Relaxed structures from a DFT study of BuOH adsorbed on TiN(111), with a full layer of O in the places of the next N, and H on one O in three

They can include metastable forms and reference structures, such as a clean host or a free molecule. Learned potentials proposed many of the starting structures, and made any amorphous part.

A slab (C4H14N36O25Ti48), relaxed in r2SCAN+rVV10 with the first 48 atoms held:
127
Lattice="10.3475 0 0 -5.1737 8.9612 0 0 0 31" pbc="T T F"
O 1.725 0 5
O 6.898 0 5
O -0.862 1.494 5
O 4.311 1.494 5
O 1.725 2.987 5
O 6.898 2.987 5
O -0.862 4.481 5
O 4.311 4.481 5
O -3.449 5.974 5
O 1.725 5.974 5
O -0.862 7.468 5
O 4.311 7.468 5
Ti 3.449 0 5.95
Ti 8.623 0 5.95
Ti 0.862 1.494 5.95
Ti 6.036 1.494 5.95
Ti -1.725 2.987 5.95
Ti 3.449 2.987 5.95
Ti 0.862 4.481 5.95
Ti 6.036 4.481 5.95
Ti -1.725 5.974 5.95
Ti 3.449 5.974 5.95
Ti -4.311 7.468 5.95
Ti 0.862 7.468 5.95
N 0 0 7.17
N 5.174 0 7.17
N 2.587 1.494 7.17
N 7.761 1.494 7.17
N 0 2.987 7.17
N 5.174 2.987 7.17
N -2.587 4.481 7.17
N 2.587 4.481 7.17
N 0 5.974 7.17
N 5.174 5.974 7.17
N -2.587 7.468 7.17
N 2.587 7.468 7.17
Ti 1.725 0 8.389
Ti 6.898 0 8.389
Ti -0.862 1.494 8.389
Ti 4.311 1.494 8.389
Ti 1.725 2.987 8.389
Ti 6.898 2.987 8.389
Ti -0.862 4.481 8.389
Ti 4.311 4.481 8.389
Ti -3.449 5.974 8.389
Ti 1.725 5.974 8.389
Ti -0.862 7.468 8.389
Ti 4.311 7.468 8.389
N 0.861 1.497 9.616
N 6.034 1.497 9.617
N -1.72 2.987 9.615
N 3.454 2.987 9.617
N 0.861 4.476 9.613
N 6.034 4.477 9.613
N -1.727 5.977 9.615
N 3.447 5.979 9.616
N -4.308 7.468 9.615
N 0.866 7.468 9.616
N -1.727 8.958 9.613
N 3.447 8.958 9.615
Ti 2.587 1.492 10.841
Ti 7.759 1.495 10.842
Ti 2.588 4.479 10.84
Ti 7.762 4.474 10.835
Ti -0.003 5.971 10.837
Ti 5.171 5.972 10.836
Ti 0 8.96 10.84
Ti 5.174 8.958 10.839
Ti 0.001 2.989 10.858
Ti 5.177 2.992 10.858
Ti -2.586 7.471 10.855
Ti 2.586 7.471 10.855
N -0.858 1.504 12.07
N 4.313 1.497 12.073
N 1.711 2.988 12.069
N 6.886 2.987 12.07
N -0.856 4.467 12.068
N 4.316 4.47 12.069
N -3.449 5.981 12.06
N 1.732 5.983 12.068
N -0.873 7.474 12.065
N 4.301 7.468 12.072
N -3.441 8.95 12.071
N 1.732 8.951 12.069
Ti 0.903 1.425 13.248
Ti 6.075 1.424 13.25
Ti 3.368 2.988 13.25
Ti 6.073 4.549 13.246
Ti -1.687 5.924 13.225
Ti 0.785 7.468 13.246
Ti 3.48 0.058 13.281
Ti 8.662 0.074 13.257
Ti 8.54 2.995 13.254
Ti 0.904 4.553 13.255
Ti 3.498 5.907 13.255
Ti 5.967 7.476 13.263
O 10.342 0 14.269
O 2.585 1.495 14.272
O 7.758 1.492 14.275
O 2.583 4.48 14.273
O 7.753 4.49 14.298
O -0.003 5.973 14.263
O 5.183 5.97 14.276
O 0.002 8.957 14.275
O -0.001 2.985 14.387
O 5.169 2.984 14.385
O -2.593 7.457 14.365
O 2.59 7.466 14.379
H 0.017 2.942 15.349
H 5.148 2.971 15.347
H -2.609 7.19 15.33
H 2.594 7.489 15.344
H -2.896 5.395 16.053
H -0.627 7.704 16.313
H -0.812 5.188 16.408
O -2.639 6.142 16.62
H 1.589 8.777 16.649
H 1.323 6.226 16.677
C -1.318 5.852 17.115
C -0.527 7.136 17.242
C 0.955 6.872 17.484
C 1.764 8.164 17.54
H 2.837 7.973 17.629
H -0.943 7.754 18.045
H -1.405 5.343 18.081
H 1.096 6.308 18.412
H 1.472 8.772 18.399

A slab (C4H14N36O25Ti48), relaxed in r2SCAN+rVV10 with the first 48 atoms held:
127
Lattice="10.3475 0 0 -5.1737 8.9612 0 0 0 31" pbc="T T F"
O 1.725 0 5
O 6.898 0 5
O -0.862 1.494 5
O 4.311 1.494 5
O 1.725 2.987 5
O 6.898 2.987 5
O -0.862 4.481 5
O 4.311 4.481 5
O -3.449 5.974 5
O 1.725 5.974 5
O -0.862 7.468 5
O 4.311 7.468 5
Ti 3.449 0 5.95
Ti 8.623 0 5.95
Ti 0.862 1.494 5.95
Ti 6.036 1.494 5.95
Ti -1.725 2.987 5.95
Ti 3.449 2.987 5.95
Ti 0.862 4.481 5.95
Ti 6.036 4.481 5.95
Ti -1.725 5.974 5.95
Ti 3.449 5.974 5.95
Ti -4.311 7.468 5.95
Ti 0.862 7.468 5.95
N 0 0 7.17
N 5.174 0 7.17
N 2.587 1.494 7.17
N 7.761 1.494 7.17
N 0 2.987 7.17
N 5.174 2.987 7.17
N -2.587 4.481 7.17
N 2.587 4.481 7.17
N 0 5.974 7.17
N 5.174 5.974 7.17
N -2.587 7.468 7.17
N 2.587 7.468 7.17
Ti 1.725 0 8.389
Ti 6.898 0 8.389
Ti -0.862 1.494 8.389
Ti 4.311 1.494 8.389
Ti 1.725 2.987 8.389
Ti 6.898 2.987 8.389
Ti -0.862 4.481 8.389
Ti 4.311 4.481 8.389
Ti -3.449 5.974 8.389
Ti 1.725 5.974 8.389
Ti -0.862 7.468 8.389
Ti 4.311 7.468 8.389
N 0.86 1.498 9.617
N 6.035 1.497 9.616
N -1.72 2.987 9.617
N 3.454 2.987 9.616
N 0.86 4.477 9.613
N 6.035 4.477 9.614
N -1.727 5.979 9.615
N 3.448 5.978 9.615
N -4.308 7.469 9.616
N 0.866 7.468 9.615
N -1.728 8.958 9.613
N 3.447 8.958 9.613
Ti 10.345 -0.001 10.841
Ti 2.585 1.493 10.839
Ti 7.76 1.492 10.841
Ti -2.583 4.482 10.842
Ti 2.586 4.477 10.837
Ti -0.005 5.971 10.835
Ti 5.172 5.973 10.838
Ti -0.002 8.959 10.836
Ti 0.003 2.993 10.859
Ti 5.178 2.988 10.855
Ti -2.587 7.47 10.857
Ti 2.589 7.47 10.855
N -0.86 1.497 12.074
N 4.317 1.503 12.069
N 1.712 2.986 12.07
N 6.886 2.987 12.07
N -0.856 4.471 12.072
N 4.318 4.471 12.068
N -3.443 5.984 12.069
N 1.729 5.978 12.059
N -0.878 7.468 12.068
N 4.298 7.471 12.07
N -3.441 8.951 12.07
N 1.736 8.956 12.065
Ti 0.903 1.425 13.249
Ti 0.901 4.552 13.25
Ti 3.488 5.921 13.248
Ti 0.801 7.478 13.224
Ti 5.957 7.468 13.249
Ti 3.493 0.072 13.26
Ti 8.657 0.058 13.287
Ti 6.075 1.422 13.254
Ti 3.369 2.993 13.251
Ti 8.542 2.987 13.25
Ti 6.079 4.55 13.254
Ti -1.68 5.908 13.253
O 2.587 1.493 14.272
O 7.757 1.494 14.273
O 2.587 4.483 14.267
O 7.759 4.48 14.274
O 0.006 5.981 14.3
O 5.175 5.968 14.269
O -5.171 8.96 14.272
O -0.001 8.952 14.268
O -0.001 2.984 14.387
O 5.176 2.983 14.38
O -2.589 7.467 14.387
O 2.579 7.457 14.365
H -0.025 2.95 15.349
H 5.2 2.985 15.344
H 2.352 7.308 15.329
H -2.609 7.475 15.349
H 0.688 6.553 16.054
H 3.852 5.886 16.327
H 1.626 4.692 16.475
H 5.928 4.556 16.629
O 1.454 6.753 16.62
H 3.619 3.451 16.753
C 1.921 5.499 17.152
C 3.43 5.517 17.267
C 3.996 4.127 17.532
C 5.522 4.121 17.548
H 5.926 3.112 17.664
H 1.452 5.332 18.128
H 3.739 6.214 18.053
H 5.905 4.722 18.376
H 3.615 3.733 18.48

A slab (C4H14N36O25Ti48), relaxed in r2SCAN+rVV10 with the first 48 atoms held:
127
Lattice="10.3475 0 0 -5.1737 8.9612 0 0 0 31" pbc="T T F"
O 1.725 0 5
O 6.898 0 5
O -0.862 1.494 5
O 4.311 1.494 5
O 1.725 2.987 5
O 6.898 2.987 5
O -0.862 4.481 5
O 4.311 4.481 5
O -3.449 5.974 5
O 1.725 5.974 5
O -0.862 7.468 5
O 4.311 7.468 5
Ti 3.449 0 5.95
Ti 8.623 0 5.95
Ti 0.862 1.494 5.95
Ti 6.036 1.494 5.95
Ti -1.725 2.987 5.95
Ti 3.449 2.987 5.95
Ti 0.862 4.481 5.95
Ti 6.036 4.481 5.95
Ti -1.725 5.974 5.95
Ti 3.449 5.974 5.95
Ti -4.311 7.468 5.95
Ti 0.862 7.468 5.95
N 0 0 7.17
N 5.174 0 7.17
N 2.587 1.494 7.17
N 7.761 1.494 7.17
N 0 2.987 7.17
N 5.174 2.987 7.17
N -2.587 4.481 7.17
N 2.587 4.481 7.17
N 0 5.974 7.17
N 5.174 5.974 7.17
N -2.587 7.468 7.17
N 2.587 7.468 7.17
Ti 1.725 0 8.389
Ti 6.898 0 8.389
Ti -0.862 1.494 8.389
Ti 4.311 1.494 8.389
Ti 1.725 2.987 8.389
Ti 6.898 2.987 8.389
Ti -0.862 4.481 8.389
Ti 4.311 4.481 8.389
Ti -3.449 5.974 8.389
Ti 1.725 5.974 8.389
Ti -0.862 7.468 8.389
Ti 4.311 7.468 8.389
N 0.861 1.497 9.616
N 6.033 1.498 9.617
N -1.72 2.988 9.615
N 3.453 2.987 9.617
N 0.861 4.478 9.614
N 6.034 4.478 9.613
N -1.725 5.978 9.615
N 3.447 5.979 9.616
N -4.307 7.467 9.615
N 0.866 7.469 9.616
N -1.726 8.958 9.614
N 3.446 8.958 9.613
Ti 5.172 0 10.841
Ti 2.586 1.492 10.841
Ti 7.759 1.494 10.838
Ti 2.59 4.481 10.842
Ti 7.76 4.478 10.835
Ti -0.002 5.973 10.838
Ti 5.168 5.973 10.835
Ti 5.173 8.957 10.837
Ti 0.004 2.989 10.854
Ti 5.176 2.993 10.858
Ti -2.585 7.47 10.857
Ti 2.588 7.47 10.858
N -0.858 1.503 12.066
N 4.314 1.498 12.074
N 1.713 2.989 12.07
N 6.886 2.986 12.067
N -0.856 4.472 12.07
N 4.318 4.47 12.071
N -3.443 5.979 12.061
N 1.731 5.983 12.069
N -0.877 7.47 12.072
N 4.297 7.467 12.069
N -3.438 8.954 12.066
N 1.732 8.951 12.069
Ti 0.902 1.426 13.247
Ti 6.078 1.425 13.249
Ti 6.078 4.546 13.245
Ti 0.784 7.47 13.247
Ti 5.973 7.481 13.228
Ti 3.486 0.059 13.283
Ti 8.666 0.073 13.257
Ti 3.369 2.987 13.252
Ti 8.541 2.996 13.25
Ti 0.907 4.553 13.259
Ti -1.683 5.917 13.261
Ti 3.495 5.907 13.252
O 5.177 0 14.272
O 2.581 1.493 14.276
O 7.764 1.492 14.273
O 2.587 4.48 14.275
O 7.755 4.482 14.266
O 0.002 5.971 14.268
O 5.183 5.974 14.3
O 5.171 8.958 14.269
O -0.001 2.99 14.368
O 5.175 2.984 14.384
O -2.592 7.461 14.371
O 2.584 7.467 14.386
H -0.007 2.956 15.332
H 5.184 2.968 15.346
H -2.77 7.31 15.335
H 2.545 7.463 15.348
H 6.013 6.222 15.912
H 1.446 0.351 16.452
H -0.732 1.617 16.589
O -3.657 6.513 16.555
H 4.513 8.059 16.822
H 0.66 2.599 17.147
C 0.903 0.454 17.395
C 0.049 1.714 17.352
C 5.234 8.172 17.642
C 6.044 6.895 17.768
H 5.406 6.07 18.11
H 1.655 0.544 18.187
H -0.457 1.889 18.305
H -3.507 7.023 18.505
H 4.65 8.298 18.563

A slab (C4H14N36O25Ti48), relaxed in r2SCAN+rVV10 with the first 48 atoms held:
127
Lattice="10.3475 0 0 -5.1737 8.9612 0 0 0 31" pbc="T T F"
O 1.725 0 5
O 6.898 0 5
O -0.862 1.494 5
O 4.311 1.494 5
O 1.725 2.987 5
O 6.898 2.987 5
O -0.862 4.481 5
O 4.311 4.481 5
O -3.449 5.974 5
O 1.725 5.974 5
O -0.862 7.468 5
O 4.311 7.468 5
Ti 3.449 0 5.95
Ti 8.623 0 5.95
Ti 0.862 1.494 5.95
Ti 6.036 1.494 5.95
Ti -1.725 2.987 5.95
Ti 3.449 2.987 5.95
Ti 0.862 4.481 5.95
Ti 6.036 4.481 5.95
Ti -1.725 5.974 5.95
Ti 3.449 5.974 5.95
Ti -4.311 7.468 5.95
Ti 0.862 7.468 5.95
N 0 0 7.17
N 5.174 0 7.17
N 2.587 1.494 7.17
N 7.761 1.494 7.17
N 0 2.987 7.17
N 5.174 2.987 7.17
N -2.587 4.481 7.17
N 2.587 4.481 7.17
N 0 5.974 7.17
N 5.174 5.974 7.17
N -2.587 7.468 7.17
N 2.587 7.468 7.17
Ti 1.725 0 8.389
Ti 6.898 0 8.389
Ti -0.862 1.494 8.389
Ti 4.311 1.494 8.389
Ti 1.725 2.987 8.389
Ti 6.898 2.987 8.389
Ti -0.862 4.481 8.389
Ti 4.311 4.481 8.389
Ti -3.449 5.974 8.389
Ti 1.725 5.974 8.389
Ti -0.862 7.468 8.389
Ti 4.311 7.468 8.389
N 0.861 1.498 9.616
N 6.035 1.499 9.615
N -1.72 2.988 9.617
N 3.454 2.989 9.616
N 0.86 4.477 9.615
N 6.034 4.477 9.615
N -1.726 5.978 9.615
N 3.447 5.977 9.617
N -4.308 7.468 9.614
N 0.866 7.468 9.616
N -1.727 8.959 9.612
N 3.447 8.957 9.614
Ti 5.172 0.003 10.836
Ti 10.345 0.001 10.837
Ti 2.586 1.499 10.836
Ti 7.76 1.493 10.84
Ti -2.586 4.48 10.839
Ti 2.586 4.477 10.842
Ti -0.001 5.975 10.84
Ti 5.172 5.976 10.838
Ti 0.004 2.985 10.859
Ti 5.175 2.989 10.858
Ti -2.586 7.469 10.855
Ti 2.587 7.468 10.855
N -0.858 1.502 12.069
N 4.317 1.505 12.067
N 1.712 2.986 12.073
N 6.885 2.986 12.071
N -0.859 4.474 12.074
N 4.317 4.468 12.071
N -3.443 5.982 12.068
N 1.731 5.981 12.069
N -0.872 7.461 12.062
N 4.3 7.467 12.072
N -3.448 8.952 12.061
N 1.733 8.951 12.069
Ti 3.489 0.047 13.226
Ti 0.902 1.425 13.247
Ti 0.783 7.472 13.245
Ti 8.671 0.069 13.259
Ti 6.076 1.421 13.253
Ti 3.368 2.98 13.255
Ti 8.543 2.988 13.251
Ti 0.903 4.549 13.255
Ti 6.077 4.55 13.255
Ti -1.694 5.917 13.273
Ti 3.489 5.902 13.252
Ti 5.967 7.463 13.259
O 2.587 1.476 14.305
O 7.759 1.489 14.272
O 2.584 4.476 14.275
O 7.759 4.475 14.274
O 0.001 5.974 14.27
O 5.17 5.969 14.269
O -2.594 7.467 14.35
O -5.168 8.957 14.272
O -0.007 8.959 14.272
O -0.005 2.983 14.386
O 5.174 2.985 14.387
O 2.584 7.464 14.384
H -0.032 2.987 15.349
H 5.191 3.007 15.349
H 2.59 7.457 15.347
H -2.611 7.753 15.316
H 2.535 0.591 16.006
H -0.285 7.407 16.318
H -0.173 4.918 16.506
O -2.652 8.748 16.557
H -2.361 6.122 16.803
H 4.301 0.634 17.215
C -0.737 7.451 17.313
C -1.519 8.742 17.445
H -1.307 4.028 17.544
C -0.701 4.933 17.463
C -1.562 6.189 17.548
H 0.087 7.489 18.037
H 0.048 4.912 18.259
H -2.054 6.244 18.525
H -1.899 8.861 18.466

The free adsorbate (C4H10O), relaxed in r2SCAN+rVV10:
15
C4H10O
C 1.768 1.265 0.358
C 0.972 -0.027 0.232
C -0.49 0.221 -0.115
C -1.277 -1.061 -0.259
O -2.623 -0.723 -0.583
H 1.35 1.907 1.136
H 2.811 1.072 0.609
H 1.748 1.828 -0.578
H 1.033 -0.589 1.17
H 1.426 -0.663 -0.535
H -0.96 0.837 0.659
H -0.565 0.784 -1.051
H -0.833 -1.683 -1.05
H -1.235 -1.634 0.678
H -3.126 -1.536 -0.671

A slab (C4H14N36O25Ti48), relaxed in rev-vdW-DF2 with the first 48 atoms held:
127
Lattice="10.362 0 0 -5.181 8.9737 0 0 0 31.0434" pbc="T T F"
O 1.727 0 5.007
O 6.908 0 5.007
O -0.863 1.496 5.007
O 4.317 1.496 5.007
O 1.727 2.991 5.007
O 6.908 2.991 5.007
O -0.863 4.487 5.007
O 4.317 4.487 5.007
O -3.454 5.982 5.007
O 1.727 5.982 5.007
O -0.863 7.479 5.007
O 4.317 7.479 5.007
Ti 3.454 0 5.958
Ti 8.635 0 5.958
Ti 0.863 1.496 5.958
Ti 6.045 1.496 5.958
Ti -1.727 2.991 5.958
Ti 3.454 2.991 5.958
Ti 0.863 4.487 5.958
Ti 6.045 4.487 5.958
Ti -1.727 5.982 5.958
Ti 3.454 5.982 5.958
Ti -4.317 7.479 5.958
Ti 0.863 7.479 5.958
N 0 0 7.18
N 5.181 0 7.18
N 2.591 1.496 7.18
N 7.772 1.496 7.18
N 0 2.991 7.18
N 5.181 2.991 7.18
N -2.591 4.487 7.18
N 2.591 4.487 7.18
N 0 5.982 7.18
N 5.181 5.982 7.18
N -2.591 7.479 7.18
N 2.591 7.479 7.18
Ti 1.727 0 8.401
Ti 6.908 0 8.401
Ti -0.863 1.496 8.401
Ti 4.317 1.496 8.401
Ti 1.727 2.991 8.401
Ti 6.908 2.991 8.401
Ti -0.863 4.487 8.401
Ti 4.317 4.487 8.401
Ti -3.454 5.982 8.401
Ti 1.727 5.982 8.401
Ti -0.863 7.479 8.401
Ti 4.317 7.479 8.401
N 0.863 1.499 9.63
N 6.042 1.5 9.63
N -1.722 2.991 9.628
N 3.459 2.992 9.63
N 0.862 4.483 9.627
N 6.043 4.484 9.627
N -1.729 5.986 9.628
N 3.452 5.987 9.629
N -4.314 7.479 9.628
N 0.867 7.479 9.629
N -1.729 8.971 9.627
N 3.452 8.972 9.628
Ti 7.773 4.481 10.85
Ti 5.181 0 10.854
Ti 2.591 1.495 10.855
Ti 7.771 1.498 10.856
Ti 0.001 2.993 10.873
Ti 5.184 2.997 10.873
Ti 2.592 4.487 10.854
Ti -0.002 5.98 10.85
Ti 5.179 5.981 10.852
Ti -2.59 7.481 10.87
Ti 2.59 7.482 10.87
Ti -5.18 8.971 10.854
N -0.859 1.507 12.084
N 4.319 1.5 12.088
N 1.714 2.993 12.084
N 6.896 2.992 12.086
N -0.856 4.473 12.082
N 4.322 4.476 12.084
N -3.454 5.991 12.075
N 1.734 5.991 12.082
N -0.874 7.485 12.077
N 4.307 7.479 12.087
N -3.446 8.963 12.086
N 1.735 8.965 12.084
Ti -1.69 5.935 13.238
Ti 3.484 0.057 13.297
Ti 8.674 0.074 13.274
Ti 0.903 1.428 13.266
Ti 6.082 1.427 13.267
Ti 3.374 2.992 13.267
Ti 8.553 2.999 13.271
Ti 0.904 4.56 13.272
Ti 6.082 4.556 13.265
Ti 3.502 5.916 13.271
Ti 0.786 7.478 13.263
Ti 5.978 7.486 13.281
O 10.357 0 14.295
O 2.589 1.497 14.298
O 7.768 1.495 14.302
O -2.596 4.498 14.327
O 2.587 4.487 14.298
O -0.003 5.982 14.289
O 5.188 5.979 14.3
O 0.002 8.969 14.3
O -0.001 2.99 14.412
O 5.177 2.989 14.41
O -2.595 7.468 14.388
O 2.592 7.478 14.406
H 0.017 2.948 15.384
H 5.159 2.981 15.383
H -2.59 7.189 15.366
H 2.598 7.493 15.38
H -2.768 5.372 16.063
H -0.593 7.797 16.361
H -0.678 5.271 16.527
O -2.57 6.143 16.643
H 1.611 8.942 16.723
H 1.403 6.39 16.911
C -1.249 5.935 17.198
C -0.52 7.261 17.321
C 0.96 7.075 17.659
C 1.723 8.401 17.678
H 2.797 8.253 17.87
H -1.012 7.891 18.084
H -1.351 5.444 18.182
H 6.518 0.092 18.466
H 1.071 6.568 18.633

A slab (C4H14N36O25Ti48), relaxed in vdW-DF2 with the first 48 atoms held:
127
Lattice="10.6041 0 0 -5.3021 9.1834 0 0 0 31.7688" pbc="T T F"
O 1.768 0 5.124
O 7.069 0 5.124
O -0.883 1.531 5.124
O 4.418 1.531 5.124
O 1.768 3.061 5.124
O 7.069 3.061 5.124
O -0.883 4.592 5.124
O 4.418 4.592 5.124
O -3.535 6.122 5.124
O 1.768 6.122 5.124
O -0.883 7.653 5.124
O 4.418 7.653 5.124
Ti 3.534 0 6.098
Ti 8.837 0 6.098
Ti 0.883 1.531 6.098
Ti 6.186 1.531 6.098
Ti -1.768 3.061 6.098
Ti 3.534 3.061 6.098
Ti 0.883 4.592 6.098
Ti 6.186 4.592 6.098
Ti -1.768 6.122 6.098
Ti 3.534 6.122 6.098
Ti -4.418 7.653 6.098
Ti 0.883 7.653 6.098
N 0 0 7.348
N 5.302 0 7.348
N 2.651 1.531 7.348
N 7.953 1.531 7.348
N 0 3.061 7.348
N 5.302 3.061 7.348
N -2.651 4.592 7.348
N 2.651 4.592 7.348
N 0 6.122 7.348
N 5.302 6.122 7.348
N -2.651 7.653 7.348
N 2.651 7.653 7.348
Ti 1.768 0 8.597
Ti 7.069 0 8.597
Ti -0.883 1.531 8.597
Ti 4.418 1.531 8.597
Ti 1.768 3.061 8.597
Ti 7.069 3.061 8.597
Ti -0.883 4.592 8.597
Ti 4.418 4.592 8.597
Ti -3.535 6.122 8.597
Ti 1.768 6.122 8.597
Ti -0.883 7.653 8.597
Ti 4.418 7.653 8.597
N 0.882 4.586 9.85
N 0.882 1.535 9.853
N 6.183 1.535 9.854
N -1.762 3.061 9.852
N 3.54 3.062 9.853
N 6.183 4.588 9.85
N -1.77 6.126 9.851
N 3.533 6.128 9.853
N -4.414 7.654 9.852
N 0.888 7.654 9.852
N -1.77 9.18 9.85
N 3.532 9.18 9.851
Ti 5.301 -0.001 11.099
Ti 2.652 1.529 11.1
Ti 7.952 1.532 11.101
Ti 0.001 3.064 11.133
Ti 5.306 3.068 11.132
Ti 2.651 4.591 11.098
Ti 7.954 4.585 11.094
Ti -0.002 6.119 11.094
Ti 5.301 6.121 11.097
Ti -2.65 7.656 11.13
Ti 2.651 7.658 11.129
Ti 5.302 9.18 11.098
N -0.88 1.54 12.366
N 4.42 1.534 12.368
N 1.756 3.063 12.366
N 7.059 3.062 12.368
N -0.878 4.579 12.364
N 4.423 4.582 12.366
N -3.535 6.128 12.357
N 1.773 6.129 12.363
N -0.892 7.658 12.359
N 4.409 7.654 12.368
N -3.528 9.174 12.367
N 1.774 9.175 12.366
Ti 3.573 0.074 13.609
Ti 8.883 0.086 13.588
Ti 0.93 1.454 13.576
Ti 6.23 1.451 13.578
Ti 3.442 3.063 13.578
Ti 8.741 3.07 13.585
Ti 0.932 4.678 13.586
Ti 6.233 4.673 13.581
Ti 3.59 6.045 13.581
Ti -1.725 6.061 13.552
Ti 0.794 7.652 13.573
Ti 6.104 7.662 13.592
O 10.599 0 14.605
O 2.65 1.532 14.608
O 7.95 1.53 14.611
O -2.655 4.601 14.631
O 2.648 4.593 14.607
O -0.001 6.121 14.599
O 5.308 6.12 14.61
O 0.001 9.179 14.609
O 0 3.061 14.726
O 5.299 3.059 14.724
O -2.655 7.646 14.701
O 2.654 7.652 14.719
H 0.014 3.028 15.696
H 5.283 3.049 15.694
H -2.65 7.444 15.675
H 2.664 7.656 15.689
H -2.848 5.57 16.639
H -0.591 8.026 16.8
H -0.679 5.498 16.921
H 6.953 0.01 17.121
O -2.577 6.37 17.128
H 1.455 6.652 17.306
C -1.208 6.142 17.628
C -0.489 7.486 17.746
C 1.013 7.319 18.059
C 1.765 8.666 18.074
H 2.833 8.526 18.263
H -0.97 8.093 18.521
H -1.274 5.639 18.598
H 6.676 0.138 18.857
H 1.144 6.816 19.023
